Relaxed point defects in YCd2AsSe2 (P-3m1)

Each is one defect in a periodic cell, named by the atoms that it adds and removes. Nearby atoms may have rearranged, and its site needn't be the most stable one. Unless it was free, the lattice is the bulk crystal's, which may come from another functional.

One Se vacancy (As12Cd24Se23Y12), relaxed in r2SCANh:
71
Lattice="0 0 10.7389 12.6933 7.3285 0 -12.6933 7.3285 0" pbc="T T T"
Y -6.363 3.675 0.055
Y 6.363 3.675 0.055
Y -4.249 7.338 0.055
Y 4.249 7.338 0.055
Y -2.114 10.973 0.055
Y 2.114 10.973 0.055
Se -10.57 6.136 1.522
Se -6.393 6.134 1.542
Se -2.087 6.099 1.522
Se 2.087 6.099 1.522
Se 6.393 6.134 1.542
Se 10.57 6.136 1.522
Se 0 9.718 1.542
Se -8.483 9.75 1.522
Se -4.231 9.771 1.549
Se 4.231 9.771 1.549
Se 8.483 9.75 1.522
Cd 0 2.443 2.955
Cd -10.472 6.151 4.18
Cd -6.442 6.162 4.209
Cd -2.025 6.177 4.18
Cd 2.025 6.177 4.18
Cd 6.442 6.162 4.209
Cd 10.472 6.151 4.18
Cd -8.447 9.658 4.18
Cd 0 9.662 4.209
Cd 8.447 9.658 4.18
Cd -4.231 9.771 4.193
Cd 4.231 9.771 4.193
As 0 0.03 5.159
As -2.09 3.649 5.159
As 2.09 3.649 5.159
As -6.311 3.686 5.328
As 6.311 3.686 5.328
As -4.232 7.287 5.328
As 4.232 7.287 5.328
As -2.079 11.012 5.328
As 2.079 11.012 5.328
As -8.498 7.349 5.687
As 0 7.287 5.687
As 8.498 7.349 5.687
Cd -4.089 4.804 6.53
Cd 4.089 4.804 6.53
Cd 0 12.378 6.53
Cd -1.918 1.336 6.554
Cd 1.918 1.336 6.554
Cd 0 4.657 6.554
Cd -6.266 8.592 6.624
Cd -2.192 8.599 6.624
Cd 2.192 8.599 6.624
Cd 6.266 8.592 6.624
Cd -4.235 12.123 6.624
Cd 4.235 12.123 6.624
Se -4.258 4.901 9.228
Se 4.258 4.901 9.228
Se 0 12.183 9.228
Se -2.029 1.272 9.278
Se 2.029 1.272 9.278
Se 0 4.785 9.278
Se -6.327 8.572 9.266
Se -2.145 8.556 9.266
Se 2.145 8.556 9.266
Se 6.327 8.572 9.266
Se -4.221 12.186 9.266
Se 4.221 12.186 9.266
Y -2.223 3.726 10.713
Y 2.223 3.726 10.713
Y -8.478 7.337 10.701
Y 0 7.311 10.701
Y 8.478 7.337 10.701
Y 0 14.533 10.713
